Relaxed structures from a DFT study of one added water molecule (whole or as two hydroxyls) in amorphous In-Ga-Zn oxide (In:Ga:Zn = 2:3:1)

They can include metastable forms and reference structures, such as a clean host or a free molecule. Learned potentials proposed many of the starting structures, and made any amorphous part.

A periodic cell (Ga36H2In24O103Zn12), relaxed in r2SCAN:
177
Lattice="13.0269 0 0 0 13.0269 0 0 0 13.0269" pbc="T T T"
O 0.784 0.617 0.034
O 9.483 1.952 0.036
H 11.894 2.77 0.146
O 6.542 6.233 0.222
Ga 9.515 8.818 0.231
Ga 3.959 9.813 0.251
O 11.212 9.721 0.38
O 5.561 10.938 0.396
Ga 9.901 0.227 0.482
O 2.356 8.236 0.598
O 3.265 0.333 0.743
O 8.412 12.286 0.822
Ga 1.979 12.008 0.864
Ga 4.911 12.607 0.91
O 11.99 2.874 1.119
In 4.338 4.187 1.065
O 4.903 8.403 1.092
O 6.028 2.797 1.194
H 1.673 8.658 1.159
O 2.494 3.221 1.312
In 9.554 3.668 1.334
Zn 6.696 9.241 1.327
Ga 12.56 4.807 1.371
O 0.402 6.441 1.386
In 12.707 0.822 1.839
O 3.338 10.973 1.817
O 9.507 8.138 1.93
O 0.419 11.784 1.899
Zn 3.6 7.347 2
Ga 6.688 6.325 2.085
O 10.73 0.381 2.169
O 10.843 5.103 2.164
In 12.29 10.056 2.185
O 6.027 0.11 2.343
O 8.282 5.389 2.429
Ga 7.582 12.043 2.455
Ga 6.599 1.867 2.678
O 8.472 2.497 2.713
O 5.298 5.184 2.667
O 7.558 10.275 2.84
O 2.754 5.902 2.947
Ga 9.783 6.538 2.873
O 0.907 9.004 2.876
Ga 1.762 3.065 2.963
O 6.728 7.889 2.996
O 0.373 4.266 3.058
O 1.062 1.367 3.261
In 0.956 6.915 3.367
O 10.705 10.243 3.496
Ga 9.006 9.315 3.595
In 2.71 10.21 3.584
O 3.618 8.336 3.788
O 8.147 12.922 3.92
In 9.769 1.153 3.991
Ga 4.007 5.076 4.006
O 12.049 6.606 4.012
Zn 5.59 9.061 4.019
O 6.128 2.788 4.205
O 3.155 3.408 4.19
In 7.914 4.07 4.165
In 11.781 4.516 4.337
O 9.481 7.646 4.362
O 11.242 2.45 4.622
O 4.677 10.745 4.579
O 9.784 4.865 4.861
O 1.518 11.177 4.894
In 1.14 0.19 5.023
O 3.319 0.483 5.117
Zn 11.37 7.979 5.097
Zn 11.131 11.19 5.115
O 7.167 5.56 5.313
O 8.641 10.097 5.426
O 8.515 2.356 5.535
O 1.551 7.156 5.523
Ga 4.614 12.281 5.533
Ga 3.179 2.242 5.626
O 4.264 5.891 5.624
Ga 3.376 7.711 5.551
O 9.965 12.714 5.782
O 5.242 8.27 5.934
In 7.966 12.083 5.916
O 12.447 12.529 5.869
O 6.158 0.137 5.988
Zn 8.978 6.382 5.969
O 11.964 9.592 6.041
O 1.391 2.036 6.111
In 6.554 2.164 6.205
Ga 6.187 6.684 6.314
In 10.198 3.198 6.401
O 12.149 4.371 6.57
O 2.897 9.22 6.625
In 0.949 10.051 6.564
O 4.501 2.714 6.833
O 10.673 7.196 6.756
O 1.948 4.582 6.979
O 7.713 7.526 7.048
Ga 7.924 9.295 6.955
Ga 11.217 0.12 7.091
Ga 0.579 3.349 7.1
Ga 4.693 9.727 7.107
O 6.494 10.456 7.143
Ga 1.442 6.349 7.182
O 4.224 11.627 7.313
In 3.994 4.855 7.581
O 11.058 1.808 7.719
O 9.408 4.712 7.675
O 5.842 5.782 7.91
In 10.996 8.908 7.912
O 1.192 11.687 7.883
O 3.046 6.741 8.056
O 8.082 12.669 8.075
O 7.059 2.822 8.16
In 11.226 5.772 8.159
O 9.13 9.703 8.324
O 0.131 6.764 8.355
Zn 6.143 11.929 8.476
O 11.204 11.939 8.541
Ga 2.885 12.133 8.47
O 2.861 0.982 8.593
O 12.874 9.502 8.633
Ga 4.468 1.972 8.664
O 4.794 8.925 8.819
O 0.404 2.884 8.868
Ga 8.192 4.092 8.889
O 5.583 0.666 9.166
Ga 12.896 11.492 9.194
O 4.057 3.631 9.276
Zn 11.225 2.582 9.482
Ga 6.387 6.495 9.505
O 10.659 7.424 9.522
Ga 3.555 7.737 9.526
In 9.239 11.526 9.454
In 7.582 1.218 9.566
Ga 1.471 1.576 9.622
Ga 0.293 8.013 9.733
O 9.263 2.751 9.808
O 11.505 4.683 9.917
O 0.348 0.168 10.047
O 3.133 11.324 10.019
O 7.66 5.33 10.144
O 7.128 8.046 10.18
O 2.037 8.539 10.232
O 6.694 10.962 10.185
Zn 9.08 8.412 10.263
Ga 5.824 9.391 10.334
O 4.683 6.441 10.395
O 1.718 5.487 10.834
O 10.085 10.141 10.819
In 0.263 3.955 10.882
Ga 1.983 10.306 10.918
O 0.075 10.736 10.94
O 8.557 12.894 10.9
In 3.568 4.59 11.044
O 1.878 2.55 11.134
O 11.913 2.269 11.298
O 7.153 2.59 11.252
In 11.125 6.235 11.387
O 12.789 7.574 11.416
Ga 8.937 2.919 11.613
O 4.528 8.948 11.567
Ga 12.596 0.618 11.672
Ga 11.476 10.678 11.868
Zn 8.02 5.953 12.084
O 9.491 7.358 12.063
In 7.241 11.664 12.141
O 4.343 3.056 12.238
O 9.333 4.534 12.434
Zn 4.991 7.174 12.443
O 11.242 12.518 12.358
O 5.866 0.311 12.489
Ga 5.92 2.107 12.479
O 12.468 4.996 12.525
In 1.35 6.639 12.577
O 2.383 10.703 12.613
Zn 2.519 1.882 12.866
O 3.574 5.787 12.914
O 7.928 9.637 12.871

A periodic cell (Ga36H2In24O103Zn12), relaxed in HSE06:
177
Lattice="13.0269 0 0 0 13.0269 0 0 0 13.0269" pbc="T T T"
O 0.814 0.542 0.019
O 9.539 2.015 0.07
H 12.007 2.731 0.146
O 6.571 6.286 0.247
Ga 3.982 9.825 0.248
Ga 9.532 8.8 0.255
O 11.219 9.727 0.374
O 5.578 10.947 0.404
Ga 9.928 0.278 0.499
O 2.315 8.192 0.595
O 3.281 0.308 0.743
Ga 1.991 11.984 0.845
O 8.428 12.341 0.803
Ga 4.935 12.616 0.91
O 12.258 2.821 1.084
In 4.345 4.182 1.07
O 4.885 8.418 1.106
O 6.038 2.808 1.193
H 1.645 8.616 1.161
O 2.533 3.197 1.348
In 9.363 3.769 1.333
Zn 6.699 9.26 1.329
Ga 12.54 4.74 1.353
O 0.395 6.361 1.373
In 12.757 0.789 1.831
O 3.325 10.946 1.813
O 9.575 8.106 1.942
O 0.434 11.756 1.896
Zn 3.572 7.357 2.002
Ga 6.697 6.35 2.109
O 10.768 0.42 2.173
O 10.828 5.003 2.152
In 12.292 10.045 2.175
O 6.05 0.123 2.338
Ga 7.616 12.068 2.438
O 8.291 5.416 2.47
Ga 6.585 1.883 2.693
O 8.441 2.521 2.729
O 5.281 5.212 2.663
O 7.625 10.301 2.801
Ga 9.887 6.531 2.926
O 0.877 8.962 2.864
Ga 1.754 3.067 2.978
O 2.733 5.918 2.963
O 6.719 7.928 2.993
O 0.376 4.28 3.104
O 1.062 1.365 3.28
In 0.904 6.873 3.344
O 10.732 10.236 3.504
Ga 9.021 9.327 3.592
In 2.69 10.203 3.571
O 3.592 8.343 3.794
O 11.939 6.612 3.917
O 8.175 12.942 3.908
In 9.774 1.18 3.973
Ga 3.988 5.084 4.004
Zn 5.55 9.05 4.034
O 6.127 2.793 4.227
O 3.153 3.412 4.201
In 7.906 4.082 4.205
In 11.765 4.489 4.332
O 9.469 7.675 4.376
O 11.217 2.457 4.648
O 4.654 10.75 4.566
O 9.782 4.882 4.86
O 1.51 11.174 4.879
In 1.161 0.191 5.027
O 3.327 0.484 5.137
Zn 11.367 7.989 5.093
Zn 11.159 11.199 5.115
O 7.157 5.593 5.305
O 8.612 10.126 5.425
O 8.504 2.379 5.543
O 1.514 7.121 5.503
Ga 3.339 7.698 5.54
Ga 4.616 12.269 5.54
Ga 3.184 2.245 5.63
O 4.237 5.893 5.623
O 9.985 12.726 5.768
O 5.207 8.265 5.939
In 7.991 12.108 5.901
O 12.467 12.544 5.869
O 6.17 0.125 5.968
Zn 8.968 6.418 5.958
O 11.979 9.59 6.049
O 1.401 2.033 6.119
In 6.55 2.146 6.215
Ga 6.176 6.701 6.317
In 10.189 3.202 6.41
O 12.156 4.369 6.556
O 2.865 9.197 6.623
In 0.949 10.067 6.556
O 4.503 2.711 6.843
O 10.69 7.191 6.752
O 1.946 4.575 6.994
O 7.699 7.552 7.036
Ga 7.912 9.319 6.956
Ga 11.231 0.137 7.077
Ga 0.579 3.344 7.102
Ga 4.667 9.713 7.117
Ga 1.43 6.338 7.174
O 6.462 10.439 7.164
O 4.199 11.612 7.307
In 3.982 4.859 7.584
O 11.053 1.817 7.712
O 9.422 4.703 7.686
O 5.817 5.8 7.901
In 10.995 8.894 7.907
O 1.192 11.668 7.89
O 3.024 6.729 8.058
O 8.085 12.661 8.062
O 7.088 2.812 8.153
In 11.231 5.769 8.151
O 0.127 6.766 8.349
O 9.146 9.716 8.304
Zn 6.157 11.916 8.488
O 11.213 11.966 8.531
Ga 2.879 12.134 8.475
O 2.858 0.98 8.615
O 12.849 9.503 8.64
Ga 4.455 1.974 8.668
O 4.773 8.921 8.829
O 0.408 2.882 8.87
Ga 8.204 4.085 8.897
O 5.593 0.678 9.136
Ga 12.89 11.488 9.192
O 4.055 3.637 9.28
In 9.265 11.543 9.426
Zn 11.226 2.582 9.48
Ga 6.367 6.494 9.498
O 10.65 7.42 9.507
Ga 3.542 7.726 9.519
In 7.579 1.216 9.56
Ga 1.464 1.577 9.633
Ga 0.294 8.018 9.72
O 9.265 2.751 9.823
O 11.512 4.689 9.905
O 0.352 0.16 10.04
O 3.11 11.333 10.025
O 7.634 5.325 10.126
O 7.121 8.039 10.172
O 2.033 8.544 10.216
O 6.673 10.957 10.21
Zn 9.084 8.435 10.264
Ga 5.817 9.381 10.335
O 4.668 6.438 10.388
O 10.095 10.168 10.795
In 0.246 3.943 10.9
O 1.713 5.451 10.887
Ga 1.974 10.302 10.917
O 0.068 10.74 10.94
O 8.549 12.886 10.864
In 3.573 4.587 11.054
O 1.858 2.537 11.151
O 11.933 2.245 11.284
O 7.165 2.559 11.261
In 11.132 6.253 11.359
O 12.797 7.562 11.397
Ga 8.939 2.913 11.624
O 4.543 8.943 11.582
Ga 12.617 0.601 11.669
Ga 11.465 10.695 11.869
Zn 8.002 6.002 12.049
O 9.509 7.372 12.049
In 7.263 11.668 12.138
O 4.346 3.052 12.24
O 9.246 4.545 12.431
O 11.243 12.533 12.366
O 5.882 0.312 12.492
Ga 5.918 2.106 12.48
O 12.398 4.988 12.505
Zn 4.986 7.175 12.47
In 1.32 6.625 12.58
O 2.394 10.669 12.611
Zn 2.52 1.871 12.886
O 3.606 5.763 12.915
O 7.964 9.65 12.89

A periodic cell (Ga36H2In24O103Zn12), relaxed in r2SCAN:
177
Lattice="13.0269 0 0 0 13.0269 0 0 0 13.0269" pbc="T T T"
O 0.827 0.527 0.073
O 9.525 1.728 0.053
O 6.525 6.285 0.138
Ga 9.556 8.758 0.242
Ga 3.887 9.756 0.224
O 11.256 9.627 0.43
Ga 9.956 0.044 0.572
O 3.168 8.051 0.573
O 5.568 10.726 0.58
Ga 1.955 11.981 0.907
O 8.448 12.096 0.927
O 3.274 0.262 1.065
In 4.322 3.977 1.14
Ga 4.865 12.408 1.162
O 6.051 2.629 1.267
O 2.452 3.108 1.35
In 9.989 3.371 1.329
Zn 6.792 9.232 1.252
Ga 12.641 4.746 1.43
O 0.578 6.369 1.37
O 12.057 2.887 1.452
O 3.354 10.843 1.814
In 12.736 0.911 1.873
Ga 6.623 6.231 1.975
O 9.378 8.155 1.965
O 0.452 11.754 1.987
O 10.785 0.296 2.232
O 10.864 5.136 2.214
Zn 3.85 7.378 2.221
In 12.359 10.006 2.225
O 5.877 7.914 2.383
O 6.091 13.011 2.446
O 8.203 5.532 2.537
Ga 7.601 11.883 2.564
Ga 6.718 1.761 2.738
O 8.578 2.471 2.724
O 5.353 5.032 2.67
Ga 9.77 6.533 2.862
Ga 1.774 3.036 3.033
O 2.892 5.913 3.021
O 0.888 8.952 3.045
O 7.475 10.077 3.004
O 0.522 4.381 3.207
O 1.085 1.346 3.343
In 1.039 6.84 3.388
O 10.742 10.266 3.51
In 2.632 10.185 3.596
Ga 9.117 9.323 3.697
O 3.628 8.387 3.89
In 9.822 1.114 4.036
Zn 5.592 9.186 4.032
O 8.22 12.826 3.957
In 7.964 4.06 4.126
Ga 4.09 5.003 4.054
O 12.124 6.59 4.051
O 6.212 2.727 4.224
O 3.221 3.355 4.226
In 11.808 4.498 4.338
O 9.526 7.623 4.389
O 4.67 10.822 4.524
O 11.284 2.434 4.666
O 9.811 4.832 4.91
O 1.559 11.152 4.991
In 1.165 0.165 5.076
O 3.34 0.464 5.204
Zn 11.45 7.911 5.161
Zn 11.2 11.174 5.153
O 7.189 5.541 5.304
O 8.716 10.08 5.494
O 8.564 2.311 5.553
O 1.599 7.137 5.574
Ga 3.427 7.672 5.614
Ga 4.653 12.281 5.572
Ga 3.192 2.224 5.69
O 4.334 5.86 5.662
O 9.998 12.686 5.83
O 5.328 8.267 5.92
O 12.463 12.521 5.907
O 6.21 0.113 6.039
Zn 9.027 6.335 6.002
In 8.014 12.063 5.986
O 1.403 2.016 6.143
O 11.999 9.557 6.082
In 6.607 2.152 6.233
In 10.232 3.183 6.422
Ga 6.231 6.644 6.35
O 12.189 4.352 6.621
In 1.002 9.955 6.61
O 2.973 9.172 6.708
O 10.718 7.16 6.82
O 4.55 2.676 6.877
O 2.008 4.511 7.018
Ga 7.992 9.249 7.007
Ga 11.242 0.099 7.137
O 7.769 7.484 7.056
Ga 0.6 3.306 7.162
Ga 1.478 6.269 7.19
Ga 4.757 9.679 7.171
O 6.55 10.404 7.191
O 4.278 11.582 7.346
In 4.052 4.787 7.628
O 9.447 4.671 7.738
O 11.054 1.781 7.756
O 5.889 5.742 7.948
O 1.193 11.657 7.869
O 3.104 6.691 8.019
In 11.082 8.876 7.962
O 8.136 12.596 8.138
O 7.113 2.763 8.199
In 11.281 5.719 8.213
O 0.204 6.681 8.406
O 9.197 9.643 8.377
Ga 2.882 12.111 8.414
Zn 6.186 11.864 8.526
O 2.853 0.955 8.552
O 11.246 11.906 8.592
Ga 4.489 1.886 8.702
O 12.993 9.424 8.66
O 0.429 2.837 8.922
O 4.839 8.894 8.895
Ga 8.252 4.019 8.953
O 5.622 0.592 9.2
Ga 12.946 11.493 9.219
O 4.11 3.553 9.324
Zn 11.24 2.535 9.512
Ga 3.605 7.648 9.486
In 9.291 11.457 9.519
In 7.628 1.149 9.589
Ga 6.412 6.386 9.582
O 10.793 7.416 9.591
Ga 1.532 1.568 9.7
Ga 0.37 7.916 9.785
O 9.269 2.676 9.893
O 11.505 4.665 9.99
O 3.068 11.235 9.971
O 0.459 0.106 10.129
O 7.217 7.953 10.146
O 7.67 5.215 10.225
O 6.704 10.909 10.245
Zn 9.148 8.322 10.287
O 2.138 8.447 10.305
O 4.683 6.387 10.404
Ga 5.943 9.283 10.385
O 1.691 5.457 10.932
O 10.117 10.053 10.881
Ga 1.93 10.22 10.913
O 0.079 10.663 10.937
H 3.228 12.499 10.88
In 0.194 3.906 11.038
O 8.569 12.801 10.956
In 3.441 4.333 11.106
O 1.875 2.615 11.196
O 3.435 0.368 11.277
O 11.918 2.168 11.273
O 7.153 2.379 11.338
In 11.251 6.271 11.462
O 12.937 7.586 11.521
H 4.36 0.241 11.58
Ga 12.61 0.567 11.726
Ga 8.922 2.775 11.713
O 4.801 8.89 11.766
Ga 11.52 10.584 11.912
O 9.536 7.271 12.117
Zn 8.085 5.81 12.157
In 7.266 11.601 12.196
O 4.362 2.848 12.316
Zn 4.855 6.996 12.388
O 11.295 12.402 12.409
O 5.775 0.101 12.619
Ga 5.939 1.927 12.584
O 9.258 4.342 12.602
O 12.329 4.92 12.624
O 2.363 10.671 12.598
In 1.623 6.692 12.666
O 7.973 9.582 12.824
Zn 2.601 1.689 12.864
O 3.627 5.513 12.893

A periodic cell (Ga36H2In24O103Zn12), relaxed in HSE06:
177
Lattice="13.0269 0 0 0 13.0269 0 0 0 13.0269" pbc="T T T"
O 9.532 1.726 0.047
O 0.825 0.532 0.084
O 6.536 6.307 0.15
Ga 9.556 8.756 0.241
Ga 3.871 9.74 0.232
O 11.255 9.631 0.421
Ga 9.97 0.053 0.576
O 3.166 8.021 0.563
O 5.541 10.727 0.599
Ga 1.962 11.941 0.925
O 8.459 12.109 0.91
O 3.285 0.212 1.066
In 4.324 3.964 1.132
Ga 4.9 12.421 1.143
O 6.05 2.632 1.256
In 9.986 3.366 1.323
Zn 6.79 9.258 1.262
O 12.041 2.884 1.445
O 2.482 3.076 1.369
Ga 12.615 4.746 1.435
O 0.579 6.348 1.368
O 3.298 10.778 1.822
In 12.739 0.915 1.87
Ga 6.604 6.238 1.983
O 9.388 8.152 1.958
O 0.432 11.746 1.964
O 10.793 0.314 2.232
O 10.845 5.136 2.223
Zn 3.839 7.377 2.231
In 12.353 10.007 2.213
O 6.121 0.003 2.429
O 5.871 7.925 2.394
O 8.176 5.549 2.569
Ga 7.627 11.901 2.552
Ga 6.727 1.783 2.73
O 8.581 2.49 2.724
O 5.314 5.049 2.655
Ga 9.749 6.535 2.855
Ga 1.77 3.028 3.036
O 2.866 5.923 3.038
O 0.857 8.942 3.047
O 7.512 10.1 2.985
O 0.501 4.353 3.194
O 1.073 1.34 3.347
In 1.027 6.841 3.383
O 10.759 10.265 3.512
In 2.607 10.165 3.612
Ga 9.129 9.337 3.695
O 3.608 8.383 3.903
O 8.244 12.835 3.949
In 9.823 1.132 4.033
Zn 5.555 9.177 4.043
In 7.973 4.067 4.144
Ga 4.066 5.006 4.055
O 12.147 6.567 4.074
O 6.23 2.734 4.225
O 3.212 3.355 4.233
In 11.806 4.497 4.346
O 9.545 7.636 4.377
O 4.657 10.825 4.521
O 11.267 2.448 4.671
O 9.814 4.834 4.921
O 1.547 11.154 4.99
In 1.177 0.169 5.077
O 3.344 0.464 5.217
Zn 11.459 7.902 5.163
Zn 11.224 11.177 5.156
O 7.193 5.54 5.318
O 8.695 10.095 5.488
O 8.563 2.322 5.553
O 1.603 7.118 5.58
Ga 3.417 7.663 5.624
Ga 4.656 12.275 5.576
Ga 3.198 2.225 5.693
O 4.329 5.853 5.661
O 10.011 12.687 5.821
O 5.309 8.259 5.931
O 12.475 12.544 5.905
O 6.222 0.108 6.013
Zn 9.03 6.353 5.992
In 8.031 12.077 5.972
O 1.413 2.016 6.145
O 12.015 9.554 6.088
In 6.612 2.142 6.229
In 10.227 3.19 6.423
Ga 6.233 6.647 6.351
O 12.196 4.347 6.622
In 1.003 9.97 6.618
O 2.959 9.172 6.708
O 10.727 7.154 6.825
O 4.555 2.675 6.878
O 2.014 4.506 7.041
O 7.768 7.504 7.032
Ga 7.988 9.267 7.006
Ga 11.248 0.116 7.125
Ga 0.606 3.305 7.162
Ga 1.481 6.261 7.194
Ga 4.745 9.676 7.18
O 6.534 10.395 7.199
O 4.268 11.581 7.345
In 4.056 4.793 7.631
O 11.033 1.788 7.75
O 9.473 4.662 7.758
O 5.879 5.758 7.948
O 1.196 11.65 7.88
O 3.104 6.686 8.022
In 11.086 8.864 7.954
O 8.139 12.587 8.123
O 7.146 2.76 8.181
In 11.294 5.718 8.213
O 0.21 6.683 8.406
O 9.217 9.656 8.356
Ga 2.881 12.117 8.419
Zn 6.198 11.856 8.536
O 2.85 0.958 8.571
O 11.255 11.932 8.586
Ga 4.48 1.891 8.7
O 12.977 9.426 8.658
O 0.417 2.829 8.913
O 4.825 8.905 8.906
Ga 8.264 4.017 8.958
O 5.635 0.609 9.163
Ga 12.942 11.497 9.22
O 4.113 3.56 9.324
Zn 11.238 2.546 9.508
Ga 3.604 7.649 9.481
In 9.318 11.47 9.491
In 7.631 1.15 9.569
Ga 6.409 6.389 9.582
O 10.803 7.423 9.587
Ga 1.511 1.569 9.697
Ga 0.373 7.925 9.776
O 9.267 2.678 9.907
O 11.525 4.684 9.994
O 3.051 11.255 9.979
O 0.457 0.103 10.137
O 7.215 7.96 10.132
O 7.663 5.215 10.217
Zn 9.155 8.333 10.284
O 2.137 8.461 10.279
O 6.672 10.908 10.266
O 4.685 6.401 10.399
Ga 5.933 9.277 10.396
O 10.117 10.075 10.867
Ga 1.926 10.222 10.91
O 0.073 10.66 10.929
H 3.242 12.503 10.883
O 8.563 12.792 10.915
O 1.683 5.426 10.974
In 0.179 3.9 11.064
In 3.422 4.301 11.111
O 1.863 2.607 11.193
O 3.468 0.359 11.287
O 11.934 2.163 11.262
O 7.148 2.36 11.326
In 11.276 6.295 11.449
O 12.963 7.577 11.512
H 4.384 0.217 11.592
Ga 12.62 0.568 11.733
Ga 8.904 2.768 11.72
O 4.809 8.886 11.786
Ga 11.514 10.594 11.907
O 9.554 7.275 12.108
Zn 8.09 5.815 12.158
In 7.291 11.603 12.18
O 4.357 2.832 12.315
Zn 4.858 6.981 12.383
O 11.3 12.408 12.409
O 5.802 0.098 12.614
Ga 5.939 1.926 12.575
O 9.21 4.321 12.63
O 12.293 4.922 12.629
O 2.359 10.655 12.594
In 1.63 6.674 12.679
O 7.982 9.597 12.831
Zn 2.606 1.661 12.869
O 3.641 5.485 12.881
